Relaxed point defects in RuOsSi4 (Cmce)

Each is one defect in a periodic cell, named by the atoms that it adds and removes. Nearby atoms may have rearranged, and its site needn't be the most stable one. Unless it was free, the lattice is the bulk crystal's, which may come from another functional.

Ru in place of one Si atom (Os12Ru13Si47, charge -5, atomic moments summing to 0.9 μB), loosely relaxed in r2SCAN:
72
Lattice="10.1423 0 0 5.0711 -4.0461 -8.1977 0 8.0922 -8.1977" pbc="T T T"
Ru 8.899 4.404 -14.725
Si 11.327 4.472 -14.57
Si 6.546 4.467 -14.213
Si 13.93 4.47 -14.151
Os 10.213 2.365 -13.697
Si 6.366 2.258 -12.755
Si 13.926 2.257 -12.764
Ru 12.361 4.048 -12.278
Ru 7.901 3.968 -12.167
Si 6.375 5.816 -11.856
Si 3.785 5.868 -11.856
Si 8.86 1.771 -11.807
Si 11.488 1.775 -11.809
Os 5.072 1.527 -10.787
Os 10.125 5.55 -10.836
Si 11.464 -0.418 -10.455
Si 3.783 3.648 -10.451
Si 8.866 -0.449 -10.417
Si 6.356 3.635 -10.424
Si 11.434 3.641 -10.054
Si 6.366 -0.421 -10.041
Si 13.934 -0.419 -10.048
Si 8.849 3.605 -10.023
Os 10.179 1.519 -9.67
Os 5.061 5.595 -9.697
Si 3.788 1.827 -8.665
Si 6.383 1.793 -8.661
Si 1.264 5.839 -8.71
Si 8.826 5.835 -8.678
Si 11.46 -2.223 -8.634
Si 8.875 -2.347 -8.492
Ru 7.975 0.009 -8.216
Ru 12.378 0.039 -8.219
Ru 7.254 4.023 -8.176
Ru 2.901 4.078 -8.199
Si 6.402 -1.853 -7.771
Si 13.925 -1.804 -7.764
Si 3.728 6.408 -7.768
Si 8.856 2.239 -7.729
Si 11.476 2.281 -7.742
Si 6.337 6.298 -7.706
Os 10.314 -1.324 -6.687
Os 5.097 2.504 -6.698
Os 10.111 6.56 -6.706
Si 3.813 0.421 -6.372
Si 6.394 0.392 -6.384
Si 1.309 4.506 -6.358
Si 8.853 4.476 -6.359
Si 8.883 0.405 -5.923
Si 11.501 0.511 -5.949
Si 6.394 4.438 -5.92
Si 3.802 4.473 -5.945
Os 5.07 -1.524 -5.634
Os 10.163 2.557 -5.607
Si 8.832 -1.967 -4.776
Si 11.459 -1.787 -4.584
Si 6.393 2.226 -4.551
Si 3.797 2.263 -4.561
Ru 2.924 0.033 -4.127
Ru 7.242 -0.034 -4.131
Ru 2.186 4.029 -4.089
Ru 8.003 4.031 -4.102
Si 8.838 1.778 -3.676
Si 1.302 1.806 -3.645
Os 5.095 1.542 -2.593
Si 1.234 -0.44 -2.374
Si 8.827 -0.457 -2.305
Si 6.355 -0.427 -1.856
Si 3.724 -0.38 -1.845
Os 10.091 1.535 -1.564
Ru 1.971 -0.041 -0.225
Ru 7.953 -0.004 -0.023

Os in place of one Si atom (Os13Ru12Si47, charge +2, atomic moments summing to 1.8 μB), relaxed in r2SCAN:
72
Lattice="10.1423 0 0 5.0711 -4.0461 -8.1977 0 8.0922 -8.1977" pbc="T T T"
Si 11.478 4.445 -14.564
Os 8.815 4.502 -14.603
Si 6.354 4.475 -14.14
Si 13.926 4.458 -14.133
Os 10.127 2.522 -13.769
Si 13.913 2.244 -12.763
Si 6.354 2.236 -12.743
Ru 7.965 4.027 -12.257
Ru 12.319 4.036 -12.292
Si 8.84 1.771 -11.818
Si 11.452 1.784 -11.827
Si 3.772 5.836 -11.846
Si 6.365 5.834 -11.812
Os 5.059 1.524 -10.791
Os 10.137 5.574 -10.796
Si 8.85 -0.409 -10.462
Si 11.441 -0.415 -10.465
Si 3.773 3.624 -10.447
Si 6.356 3.608 -10.441
Si 6.361 -0.414 -10.046
Si 13.921 -0.425 -10.044
Si 8.845 3.623 -10.015
Si 11.437 3.634 -10.039
Os 5.072 -2.519 -9.703
Os 10.146 1.532 -9.706
Os 5.076 5.575 -9.697
Si 8.832 -2.23 -8.726
Si 11.47 -2.236 -8.676
Si 3.768 1.8 -8.655
Si 6.367 1.791 -8.655
Si 1.285 5.834 -8.673
Si 8.84 5.839 -8.66
Ru 13.04 -4.038 -8.202
Ru 7.971 0.008 -8.209
Ru 12.322 -0.001 -8.197
Ru 7.246 4.037 -8.191
Ru 2.899 4.064 -8.196
Si 3.792 6.284 -7.754
Si 6.371 -1.787 -7.747
Si 13.914 -1.795 -7.741
Si 8.845 2.25 -7.737
Si 11.448 2.253 -7.737
Si 6.399 6.282 -7.746
Os 10.138 -1.541 -6.703
Os 5.076 2.511 -6.694
Os 10.135 6.568 -6.703
Si 3.785 0.408 -6.361
Si 6.373 0.413 -6.359
Si 1.291 4.47 -6.36
Si 8.852 4.457 -6.356
Si 8.858 0.431 -5.942
Si 11.445 0.429 -5.949
Si 3.78 4.439 -5.928
Si 6.367 4.459 -5.94
Os 5.08 -1.541 -5.601
Os 10.144 2.516 -5.603
Si 11.457 -1.796 -4.55
Si 3.774 2.242 -4.572
Si 6.381 2.24 -4.559
Si 8.826 -1.795 -4.536
Ru 2.896 0 -4.11
Ru 7.258 -0.016 -4.1
Ru 2.181 4.038 -4.095
Ru 7.963 4.05 -4.107
Si 1.304 1.797 -3.639
Si 8.844 1.801 -3.643
Os 5.075 1.525 -2.603
Si 1.287 -0.421 -2.28
Si 8.848 -0.413 -2.253
Si 3.784 -0.432 -1.876
Si 6.372 -0.412 -1.844
Ru 2.143 -0.016 -0.032

Os in place of one Si atom (Os13Ru12Si47, charge -2), loosely relaxed in r2SCAN:
72
Lattice="10.1423 0 0 5.0711 -4.0461 -8.1977 0 8.0922 -8.1977" pbc="T T T"
Si 8.931 4.334 -14.637
Si 11.433 4.475 -14.563
Si 6.183 4.41 -14.18
Si 13.86 4.481 -14.136
Os 10.163 2.485 -13.79
Si 13.891 2.245 -12.754
Si 6.351 2.25 -12.757
Ru 7.255 0.018 -12.277
Ru 12.3 4.038 -12.276
Ru 7.917 4.081 -12.326
Si 8.834 1.817 -11.844
Si 11.44 1.788 -11.828
Si 3.723 5.848 -11.789
Si 6.316 5.838 -11.821
Os 5.076 1.528 -10.792
Os 10.146 5.564 -10.776
Si 11.443 -0.415 -10.469
Si 6.353 3.626 -10.466
Si 8.845 -0.412 -10.437
Si 3.771 3.618 -10.449
Si 8.838 3.634 -10.065
Si 6.367 -0.467 -9.95
Si 13.923 -0.431 -10.043
Si 11.436 3.633 -10.027
Os 10.15 1.547 -9.712
Os 5.063 5.568 -9.688
Si 11.465 -2.232 -8.671
Si 3.771 1.791 -8.671
Si 6.384 1.78 -8.654
Si 8.828 5.84 -8.674
Si 1.303 5.868 -8.654
Si 8.77 -2.202 -8.635
Ru 12.335 0.016 -8.208
Ru 8.047 0.081 -8.186
Ru 7.239 4.042 -8.217
Ru 2.891 4.05 -8.196
Ru 2.239 8.07 -8.221
Ru 7.94 8.085 -8.211
Si 14.071 -1.79 -7.761
Si 3.765 6.279 -7.756
Si 8.857 2.28 -7.748
Si 11.455 2.254 -7.741
Si 6.378 6.286 -7.74
Os 10.231 -1.474 -6.717
Os 5.056 2.513 -6.71
Os 10.087 6.537 -6.705
Si 6.319 0.333 -6.44
Si 3.773 0.396 -6.362
Si 1.292 4.48 -6.358
Si 8.83 4.452 -6.366
Os 7.549 -1.908 -6.264
Si 6.365 4.44 -5.955
Si 8.887 0.487 -5.942
Si 11.462 0.458 -5.942
Si 3.774 4.451 -5.933
Os 10.163 2.553 -5.606
Os 4.94 -1.532 -5.512
Si 6.37 2.218 -4.6
Si 3.763 2.253 -4.564
Si 8.965 -1.752 -4.483
Si 11.469 -1.782 -4.547
Ru 2.871 0.023 -4.082
Ru 7.234 -0.014 -4.146
Ru 7.956 4.052 -4.122
Si 8.838 1.811 -3.656
Si 1.291 1.819 -3.622
Os 5.088 1.54 -2.616
Si 8.833 -0.421 -2.264
Si 1.291 -0.373 -2.225
Si 6.355 -0.409 -1.857
Si 3.786 -0.393 -1.835
Os 10.073 1.512 -1.596

Os in place of one Si atom (Os13Ru12Si47, charge +1, atomic moments summing to 2.7 μB), relaxed in r2SCAN:
72
Lattice="10.1423 0 0 5.0711 -4.0461 -8.1977 0 8.0922 -8.1977" pbc="T T T"
Os 8.838 4.458 -14.596
Si 11.466 4.45 -14.582
Si 6.362 4.493 -14.139
Si 13.923 4.463 -14.137
Os 10.171 2.484 -13.791
Si 13.913 2.242 -12.764
Si 6.352 2.243 -12.736
Ru 12.32 4.031 -12.297
Ru 7.919 4.052 -12.235
Si 8.844 1.8 -11.837
Si 11.452 1.774 -11.831
Si 3.765 5.839 -11.846
Si 6.353 5.85 -11.82
Os 5.058 1.52 -10.788
Os 10.129 5.571 -10.799
Si 8.852 -0.407 -10.458
Si 11.443 -0.416 -10.463
Si 3.77 3.624 -10.451
Si 6.348 3.609 -10.435
Si 6.365 -0.416 -10.044
Si 13.922 -0.428 -10.041
Si 8.841 3.614 -10.025
Si 11.433 3.634 -10.045
Os 5.072 -2.522 -9.705
Os 10.154 1.531 -9.702
Os 5.072 5.572 -9.702
Si 8.852 -2.239 -8.686
Si 11.466 -2.234 -8.666
Si 3.767 1.801 -8.657
Si 6.368 1.789 -8.655
Si 1.279 5.831 -8.676
Si 8.838 5.836 -8.663
Ru 7.972 0.006 -8.204
Ru 12.325 0.001 -8.198
Ru 7.251 4.029 -8.192
Ru 2.898 4.066 -8.196
Ru 2.128 8.067 -8.225
Si 3.802 6.293 -7.769
Si 6.37 -1.792 -7.743
Si 13.914 -1.796 -7.741
Si 8.849 2.246 -7.737
Si 11.45 2.256 -7.737
Si 6.402 6.277 -7.749
Os 10.172 -1.513 -6.689
Os 5.074 2.509 -6.697
Os 10.132 6.569 -6.702
Si 3.78 0.415 -6.36
Si 6.37 0.414 -6.359
Si 1.295 4.477 -6.358
Si 8.855 4.458 -6.357
Si 8.857 0.426 -5.932
Si 11.448 0.438 -5.944
Si 3.787 4.435 -5.929
Si 6.379 4.444 -5.941
Os 5.06 -1.526 -5.602
Os 10.148 2.521 -5.602
Si 8.814 -1.801 -4.575
Si 3.774 2.246 -4.566
Si 6.378 2.241 -4.556
Si 11.453 -1.796 -4.547
Ru 2.895 0.006 -4.103
Ru 7.245 -0.006 -4.1
Ru 2.183 4.041 -4.095
Ru 7.972 4.044 -4.104
Si 1.305 1.8 -3.635
Si 8.845 1.797 -3.645
Os 5.073 1.527 -2.596
Si 1.283 -0.426 -2.281
Si 8.843 -0.417 -2.263
Si 3.777 -0.426 -1.866
Si 6.368 -0.414 -1.843
Ru 7.971 0.006 -0.012

Os in place of one Si atom (Os13Ru12Si47, charge -1, atomic moments summing to 0.8 μB), loosely relaxed in r2SCAN:
72
Lattice="10.1423 0 0 5.0711 -4.0461 -8.1977 0 8.0922 -8.1977" pbc="T T T"
Si 8.934 4.339 -14.638
Si 11.433 4.474 -14.564
Si 6.186 4.399 -14.184
Si 13.866 4.476 -14.133
Os 10.164 2.484 -13.794
Si 6.351 2.248 -12.76
Si 13.888 2.242 -12.759
Ru 7.253 0.017 -12.282
Ru 12.301 4.039 -12.279
Ru 7.923 4.089 -12.335
Si 8.832 1.819 -11.852
Si 11.441 1.787 -11.829
Si 3.729 5.846 -11.795
Si 6.326 5.838 -11.794
Os 5.075 1.528 -10.798
Os 10.146 5.567 -10.783
Si 11.444 -0.41 -10.464
Si 6.351 3.622 -10.47
Si 8.842 -0.403 -10.445
Si 3.771 3.615 -10.45
Si 8.837 3.635 -10.069
Si 6.364 -0.459 -9.961
Si 13.925 -0.426 -10.039
Si 11.436 3.632 -10.031
Os 10.143 1.547 -9.714
Os 5.063 5.569 -9.69
Si 8.773 -2.214 -8.66
Si 11.47 -2.232 -8.66
Si 3.771 1.79 -8.673
Si 6.384 1.781 -8.664
Si 8.829 5.838 -8.677
Si 1.301 5.867 -8.654
Ru 12.333 0.013 -8.203
Ru 8.043 0.07 -8.185
Ru 2.891 4.049 -8.198
Ru 7.24 4.04 -8.222
Ru 2.233 8.074 -8.215
Ru 7.946 8.085 -8.206
Si 14.061 -1.791 -7.759
Si 8.854 2.279 -7.753
Si 3.763 6.276 -7.758
Si 11.449 2.252 -7.741
Si 6.378 6.284 -7.74
Os 10.211 -1.478 -6.71
Os 5.061 2.509 -6.71
Os 10.084 6.534 -6.707
Si 3.772 0.393 -6.355
Si 6.319 0.357 -6.428
Si 8.828 4.45 -6.366
Si 1.29 4.477 -6.363
Os 7.532 -1.887 -6.291
Si 6.366 4.44 -5.956
Si 8.885 0.489 -5.938
Si 11.46 0.454 -5.941
Si 3.775 4.444 -5.933
Os 10.159 2.548 -5.607
Os 4.973 -1.534 -5.511
Si 11.476 -1.785 -4.551
Si 6.369 2.225 -4.587
Si 3.765 2.252 -4.559
Si 8.946 -1.75 -4.469
Ru 2.878 0.019 -4.084
Ru 7.233 -0.01 -4.135
Ru 7.956 4.049 -4.119
Si 1.294 1.816 -3.625
Si 8.842 1.812 -3.649
Os 5.087 1.543 -2.601
Si 8.839 -0.414 -2.256
Si 1.291 -0.376 -2.229
Si 3.786 -0.4 -1.835
Si 6.357 -0.404 -1.845
Os 10.086 1.518 -1.586

Os in place of one Si atom (Os13Ru12Si47, charge -5, atomic moments summing to 0.9 μB), loosely relaxed in r2SCAN:
72
Lattice="10.1423 0 0 5.0711 -4.0461 -8.1977 0 8.0922 -8.1977" pbc="T T T"
Os 8.904 4.387 -14.721
Si 11.336 4.472 -14.573
Si 6.546 4.472 -14.219
Si 13.932 4.471 -14.15
Os 10.207 2.358 -13.679
Si 6.363 2.256 -12.754
Si 13.926 2.257 -12.762
Ru 12.364 4.053 -12.277
Ru 7.907 3.953 -12.161
Si 6.377 5.809 -11.857
Si 3.787 5.869 -11.855
Si 8.86 1.758 -11.794
Si 11.492 1.775 -11.804
Os 5.072 1.526 -10.786
Os 10.126 5.55 -10.837
Si 11.465 -0.417 -10.454
Si 8.866 -0.45 -10.415
Si 3.784 3.647 -10.449
Si 6.357 3.632 -10.421
Si 11.435 3.644 -10.053
Si 6.364 -0.421 -10.041
Si 13.933 -0.419 -10.048
Si 8.851 3.604 -10.019
Os 10.181 1.518 -9.666
Os 5.064 5.595 -9.698
Si 3.789 1.828 -8.664
Si 6.383 1.793 -8.661
Si 1.262 5.845 -8.711
Si 8.826 5.835 -8.677
Si 11.463 -2.221 -8.637
Si 8.874 -2.351 -8.492
Ru 7.974 0.011 -8.217
Ru 12.379 0.041 -8.218
Ru 7.254 4.025 -8.173
Ru 2.903 4.081 -8.197
Si 6.399 -1.846 -7.776
Si 13.925 -1.803 -7.764
Si 3.714 6.415 -7.79
Si 8.856 2.24 -7.727
Si 11.477 2.285 -7.741
Si 6.332 6.297 -7.702
Os 10.322 -1.318 -6.688
Os 5.098 2.504 -6.697
Os 10.109 6.563 -6.706
Si 3.814 0.422 -6.373
Si 6.396 0.392 -6.384
Si 1.309 4.509 -6.358
Si 8.854 4.477 -6.358
Si 8.885 0.405 -5.925
Si 11.504 0.515 -5.949
Si 6.395 4.436 -5.916
Si 3.802 4.472 -5.943
Os 5.072 -1.525 -5.634
Os 10.164 2.559 -5.607
Si 8.829 -1.965 -4.777
Si 11.461 -1.787 -4.587
Si 6.394 2.224 -4.55
Si 3.797 2.263 -4.561
Ru 2.926 0.033 -4.129
Ru 7.242 -0.04 -4.133
Ru 2.185 4.026 -4.087
Ru 8.005 4.029 -4.102
Si 8.836 1.777 -3.678
Si 1.301 1.805 -3.646
Os 5.095 1.541 -2.593
Si 1.229 -0.44 -2.384
Si 8.824 -0.458 -2.306
Si 3.72 -0.377 -1.85
Si 6.355 -0.428 -1.857
Os 10.085 1.534 -1.568
Ru 1.956 -0.028 -0.241
Ru 7.952 -0.004 -0.022

Si in place of one Ru atom (Os12Ru11Si49, charge -2), loosely relaxed in r2SCAN:
72
Lattice="10.1423 0 0 5.0711 -4.0461 -8.1977 0 8.0922 -8.1977" pbc="T T T"
Si 8.899 4.512 -14.508
Si 11.465 4.468 -14.54
Si 6.416 4.463 -14.21
Si 13.921 4.453 -14.12
Os 10.153 2.506 -13.799
Si 6.356 2.25 -12.749
Si 13.89 2.249 -12.742
Ru 7.972 4.036 -12.285
Ru 12.302 4.038 -12.262
Si 3.77 5.836 -11.864
Si 6.372 5.828 -11.862
Si 8.835 1.795 -11.846
Si 11.433 1.797 -11.829
Os 5.058 1.529 -10.788
Os 10.104 5.575 -10.779
Si 11.435 -0.417 -10.454
Si 6.361 3.623 -10.471
Si 8.837 -0.42 -10.448
Si 3.757 3.631 -10.447
Si 6.352 -0.421 -10.045
Si 13.907 -0.419 -10.044
Si 8.834 3.621 -10.037
Si 11.414 3.643 -10.021
Os 10.14 1.527 -9.699
Os 5.085 5.557 -9.726
Si 3.758 1.806 -8.661
Si 6.362 1.79 -8.664
Si 8.903 -2.232 -8.607
Si 11.466 -2.243 -8.636
Si 8.846 5.834 -8.633
Si 1.314 5.897 -8.618
Ru 7.951 0.007 -8.207
Ru 12.323 0.006 -8.202
Ru 2.882 4.042 -8.195
Ru 7.233 4.022 -8.201
Si 2.357 8.078 -8.196
Si 6.41 -1.865 -7.799
Si 13.934 -1.804 -7.772
Si 3.818 6.268 -7.752
Si 6.393 6.29 -7.758
Si 8.83 2.237 -7.745
Si 11.439 2.248 -7.735
Os 10.18 -1.49 -6.662
Os 5.065 2.514 -6.698
Os 10.071 6.538 -6.637
Si 3.778 0.405 -6.368
Si 6.354 0.4 -6.375
Si 8.824 4.443 -6.356
Si 1.275 4.468 -6.356
Si 6.361 4.459 -5.951
Si 8.838 0.415 -5.939
Si 11.448 0.432 -5.942
Si 3.764 4.457 -5.937
Os 5.057 -1.555 -5.624
Os 10.138 2.513 -5.609
Si 3.771 2.246 -4.562
Si 6.363 2.233 -4.559
Si 8.839 -1.791 -4.545
Si 11.446 -1.789 -4.523
Ru 2.91 0.015 -4.127
Ru 7.228 -0.016 -4.117
Ru 2.179 4.035 -4.095
Ru 7.945 4.041 -4.102
Si 8.828 1.783 -3.662
Si 1.294 1.78 -3.645
Os 5.074 1.537 -2.583
Si 8.845 -0.423 -2.265
Si 1.331 -0.442 -2.204
Si 3.796 -0.455 -1.893
Si 6.379 -0.418 -1.848
Os 10.096 1.531 -1.563
Ru 7.97 0.001 -0.003

Si in place of one Ru atom (Os12Ru11Si49, charge +1, atomic moments summing to 0.6 μB), loosely relaxed in r2SCAN:
72
Lattice="10.1423 0 0 5.0711 -4.0461 -8.1977 0 8.0922 -8.1977" pbc="T T T"
Si 8.854 4.416 -14.49
Si 11.451 4.429 -14.55
Si 6.415 4.493 -14.122
Si 13.921 4.451 -14.132
Os 10.176 2.487 -13.747
Si 13.917 2.251 -12.755
Si 6.367 2.246 -12.738
Ru 12.324 4.04 -12.275
Ru 7.965 4.053 -12.257
Si 3.772 5.834 -11.872
Si 8.841 1.797 -11.823
Si 11.461 1.784 -11.813
Si 6.362 5.857 -11.816
Os 5.063 1.539 -10.779
Os 10.149 5.58 -10.773
Si 8.852 -0.403 -10.476
Si 11.45 -0.415 -10.466
Si 3.768 3.651 -10.44
Si 6.344 3.653 -10.441
Si 6.365 -0.417 -10.051
Si 13.928 -0.425 -10.039
Si 8.845 3.622 -10.018
Si 11.431 3.613 -10.037
Os 5.084 -2.538 -9.71
Os 10.146 1.522 -9.687
Os 5.03 5.639 -9.674
Si 8.877 -2.253 -8.746
Si 11.461 -2.257 -8.669
Si 3.759 1.809 -8.658
Si 6.369 1.794 -8.665
Si 1.321 5.828 -8.664
Si 8.849 5.843 -8.641
Ru 7.96 -0.015 -8.212
Ru 12.316 -0.011 -8.2
Ru 7.242 4.039 -8.195
Ru 2.89 4.074 -8.186
Si 13.923 -1.807 -7.763
Si 6.394 -1.777 -7.734
Si 8.836 2.234 -7.74
Si 11.447 2.246 -7.73
Si 6.397 6.294 -7.724
Si 3.816 6.297 -7.649
Os 10.089 -1.604 -6.729
Os 5.07 2.516 -6.707
Os 10.144 6.569 -6.691
Si 3.774 0.408 -6.379
Si 6.361 0.431 -6.356
Si 8.856 4.453 -6.355
Si 1.293 4.465 -6.347
Si 11.417 0.383 -5.967
Si 8.841 0.387 -5.949
Si 3.783 4.445 -5.912
Si 6.379 4.451 -5.938
Os 5.08 -1.551 -5.62
Os 10.14 2.497 -5.615
Si 11.431 -1.823 -4.575
Si 3.771 2.243 -4.581
Si 6.389 2.25 -4.573
Si 8.831 -1.802 -4.535
Ru 2.892 -0.006 -4.145
Ru 7.25 -0.009 -4.103
Ru 2.173 4.036 -4.094
Ru 7.979 4.044 -4.103
Si 1.3 1.789 -3.651
Si 8.851 1.784 -3.649
Os 5.096 1.548 -2.637
Si 1.332 -0.451 -2.297
Si 8.85 -0.417 -2.256
Si 3.782 -0.39 -1.921
Si 6.377 -0.39 -1.844
Si 2.014 0.013 -0.015
Ru 7.979 0.001 -0.002

Si in place of one Ru atom (Os12Ru11Si49, charge -1, atomic moments summing to 0.6 μB), loosely relaxed in r2SCAN:
72
Lattice="10.1423 0 0 5.0711 -4.0461 -8.1977 0 8.0922 -8.1977" pbc="T T T"
Si 7.347 4.038 -16.38
Si 8.881 4.475 -14.476
Si 11.457 4.45 -14.544
Si 6.425 4.467 -14.176
Si 13.921 4.451 -14.126
Os 10.155 2.5 -13.777
Si 6.361 2.249 -12.739
Si 13.898 2.252 -12.745
Ru 7.976 4.044 -12.256
Ru 12.307 4.041 -12.266
Si 3.772 5.833 -11.874
Si 8.835 1.796 -11.832
Si 11.441 1.795 -11.821
Si 6.369 5.838 -11.842
Os 5.056 1.536 -10.784
Os 10.139 5.589 -10.762
Si 8.838 -0.411 -10.462
Si 11.438 -0.417 -10.461
Si 6.354 3.637 -10.456
Si 3.76 3.639 -10.444
Si 6.351 -0.418 -10.05
Si 13.909 -0.419 -10.047
Si 8.844 3.629 -10.022
Si 11.424 3.633 -10.023
Os 10.141 1.525 -9.695
Os 5.06 5.593 -9.703
Si 11.461 -2.251 -8.65
Si 8.892 -2.235 -8.672
Si 3.757 1.802 -8.66
Si 6.363 1.793 -8.667
Si 8.853 5.842 -8.628
Si 1.335 5.883 -8.615
Ru 7.952 0.005 -8.214
Ru 12.316 -0.005 -8.201
Ru 2.887 4.043 -8.191
Ru 7.233 4.033 -8.199
Si 6.409 -1.846 -7.798
Si 13.934 -1.807 -7.774
Si 8.83 2.238 -7.745
Si 11.441 2.244 -7.733
Si 3.811 6.27 -7.711
Si 6.391 6.293 -7.742
Os 10.138 -1.54 -6.69
Os 5.067 2.511 -6.702
Os 10.098 6.55 -6.646
Si 3.777 0.399 -6.377
Si 6.357 0.405 -6.374
Si 1.279 4.464 -6.353
Si 8.835 4.45 -6.356
Si 11.432 0.407 -5.955
Si 8.835 0.403 -5.947
Si 3.769 4.448 -5.927
Si 6.365 4.456 -5.948
Os 5.075 -1.563 -5.63
Os 10.135 2.503 -5.617
Si 3.769 2.243 -4.574
Si 6.371 2.237 -4.57
Si 8.839 -1.796 -4.531
Si 11.441 -1.8 -4.541
Ru 2.906 0.004 -4.145
Ru 7.234 -0.015 -4.113
Ru 2.175 4.034 -4.096
Ru 7.951 4.045 -4.106
Si 1.29 1.783 -3.656
Si 8.831 1.786 -3.663
Os 5.079 1.54 -2.608
Si 8.848 -0.418 -2.261
Si 1.338 -0.421 -2.229
Si 3.793 -0.43 -1.92
Si 6.378 -0.408 -1.848
Os 10.103 1.532 -1.561
Ru 7.97 0.001 -0.001
